Relaxed crystal structures

IrTeI (C2/m), relaxed in r2SCAN+rVV10:
{"group": "C2/m", "cell": {"a": 14.04, "b": 3.914, "c": 6.978, "beta": 118.93}, "sites": [["Ir", "4i", 0.2493, 0, 0.2409], ["Te", "4i", 0.3577, 0, 0.0253], ["I", "4i", 0.1288, 0, 0.4599]]}

IrTeI (F-43m), relaxed in r2SCAN+rVV10:
{"group": "F-43m", "cell": {"a": 11.211}, "sites": [["Ir", "16e", 0.1218, 0.1218, 0.1218], ["Te", "16e", 0.8904, 0.8904, 0.8904], ["I", "16e", 0.3689, 0.3689, 0.3689]]}

Pb8Te7I2 (C2/m), relaxed in r2SCAN+rVV10:
{"group": "C2/m", "cell": {"a": 23.79, "b": 4.581, "c": 13.804, "beta": 125.36}, "sites": [["I", "4i", 0.6069, 0, 0.0531], ["Pb", "4i", 0.2243, 0, 0.109], ["Te", "4i", 0.8326, 0, 0.1657], ["Pb", "4i", 0.4484, 0, 0.2299], ["Te", "4i", 0.0545, 0, 0.2765], ["Pb", "4i", 0.6655, 0, 0.3402], ["Te", "4i", 0.2763, 0, 0.3879], ["Pb", "4i", 0.8897, 0, 0.4543], ["Te", "2d", 0, 0.5, 0.5]]}

Pb6Te5I2 (C2/m), relaxed in r2SCAN+rVV10:
{"group": "C2/m", "cell": {"a": 20.047, "b": 4.583, "c": 11.208, "beta": 112.35}, "sites": [["I", "4i", 0.5675, 0, 0.2057], ["Pb", "4i", 0.1421, 0, 0.4297], ["Te", "4i", 0.7137, 0, 0.6392], ["Pb", "4i", 0.2791, 0, 0.8668], ["Te", "4i", 0.8584, 0, 0.0703], ["Pb", "4i", 0.4243, 0, 0.2842], ["Te", "2c", 0, 0, 0.5]]}

Pb6Te5I2 (C2/m), relaxed in PBEsol:
{"group": "C2/m", "cell": {"a": 19.891, "b": 4.552, "c": 11.159, "beta": 112.31}, "sites": [["I", "4i", 0.5692, 0, 0.2099], ["Pb", "4i", 0.1427, 0, 0.4319], ["Te", "4i", 0.7146, 0, 0.6414], ["Pb", "4i", 0.2794, 0, 0.8672], ["Te", "4i", 0.859, 0, 0.0711], ["Pb", "4i", 0.4245, 0, 0.2847], ["Te", "2c", 0, 0, 0.5]]}

Pb6Te5I2 (P1), relaxed in PBEsol:
{"group": "P1", "cell": {"a": 7.864, "b": 7.948, "c": 7.924, "alpha": 100.1, "beta": 99.65, "gamma": 99.44}, "sites": [["I", "1a", 0.357, 0.214, 0.929], ["Pb", "1a", 0.7252, 0.4507, 0.8446], ["Te", "1a", 0.0768, 0.6473, 0.785], ["Pb", "1a", 0.4318, 0.8533, 0.6985], ["Te", "1a", 0.7934, 0.0742, 0.6513], ["Pb", "1a", 0.1432, 0.3015, 0.5803], ["Te", "1a", 0.5043, 0.499, 0.4977], ["Pb", "1a", 0.8612, 0.7344, 0.4312], ["Te", "1a", 0.2184, 0.9312, 0.3605], ["Pb", "1a", 0.5782, 0.1281, 0.3114], ["I", "1a", 0.9332, 0.3515, 0.2127], ["Pb", "1a", 0.3062, 0.6079, 0.1391], ["Te", "1a", 0.6538, 0.7916, 0.072]]}

Pb8Te7I2 (Cm), relaxed in PBEsol:
{"group": "Cm", "cell": {"a": 23.75, "b": 4.54, "c": 13.647, "beta": 124.89}, "sites": [["I", "2a", 0.607, 0, 0.053], ["Pb", "2a", 0.2206, 0, 0.1091], ["Te", "2a", 0.8299, 0, 0.1657], ["Pb", "2a", 0.4338, 0, 0.208], ["I", "2a", 0.0517, 0, 0.2704], ["Pb", "2a", 0.6772, 0, 0.3483], ["Te", "2a", 0.2771, 0, 0.3871], ["Pb", "2a", 0.8971, 0, 0.4637], ["Te", "2a", 0.4989, 0, 0.495], ["Pb", "2a", 0.1171, 0, 0.5679], ["Te", "2a", 0.7219, 0, 0.6098], ["Pb", "2a", 0.342, 0, 0.6803], ["Te", "2a", 0.9453, 0, 0.726], ["Pb", "2a", 0.5569, 0, 0.7702], ["Te", "2a", 0.1651, 0, 0.8318], ["Pb", "2a", 0.7894, 0, 0.8966], ["Te", "2a", 0.3909, 0, 0.9461]]}

Pb7Te6I2 (P-1), relaxed in PBEsol:
{"group": "P-1", "cell": {"a": 7.912, "b": 7.922, "c": 9.113, "alpha": 106.89, "beta": 89.98, "gamma": 100.04}, "sites": [["I", "2i", 0.3708, 0.2457, 0.0598], ["Pb", "2i", 0.7701, 0.4914, 0.1286], ["Te", "2i", 0.1241, 0.7523, 0.1884], ["Pb", "2i", 0.5019, 0, 0.2676], ["Te", "2i", 0.8763, 0.2433, 0.3085], ["Pb", "2i", 0.2357, 0.523, 0.3856], ["Te", "2i", 0.6259, 0.7486, 0.4356], ["Pb", "1b", 0, 0, 0.5]]}

Pb7Te6I2 (P1), relaxed in PBEsol:
{"group": "P1", "cell": {"a": 7.939, "b": 7.907, "c": 9.09, "alpha": 106.65, "beta": 89.85, "gamma": 99.88}, "sites": [["Te", "1a", 0.375, 0.25, 0.0625], ["Pb", "1a", 0.7315, 0.4914, 0.1197], ["I", "1a", 0.1289, 0.7609, 0.1875], ["Pb", "1a", 0.5275, 0.0012, 0.2437], ["Te", "1a", 0.8813, 0.2576, 0.31], ["Pb", "1a", 0.2628, 0.4909, 0.3701], ["Te", "1a", 0.6276, 0.7554, 0.4382], ["Pb", "1a", -0.0113, 0.0231, 0.5046], ["Te", "1a", 0.3761, 0.2504, 0.5606], ["Pb", "1a", 0.7526, 0.4814, 0.6212], ["I", "1a", 0.1254, 0.7596, 0.6914], ["Pb", "1a", 0.5269, 0.006, 0.7556], ["Te", "1a", 0.8798, 0.2556, 0.8158], ["Pb", "1a", 0.2797, 0.4967, 0.8747], ["Te", "1a", 0.6316, 0.7537, 0.9359]]}

Pb6Te5I2 (P-1), relaxed in r2SCAN+rVV10:
{"group": "P-1", "cell": {"a": 7.957, "b": 7.977, "c": 7.965, "alpha": 99.32, "beta": 99.31, "gamma": 100.11}, "sites": [["I", "2i", 0.3461, 0.2065, 0.9278], ["Pb", "2i", 0.7285, 0.4175, 0.848], ["Te", "2i", 0.0719, 0.6402, 0.7861], ["Pb", "2i", 0.4183, 0.8533, 0.6853], ["Te", "2i", 0.7856, 0.0714, 0.6475], ["Pb", "2i", 0.1288, 0.297, 0.5651], ["Te", "1h", 0.5, 0.5, 0.5]]}
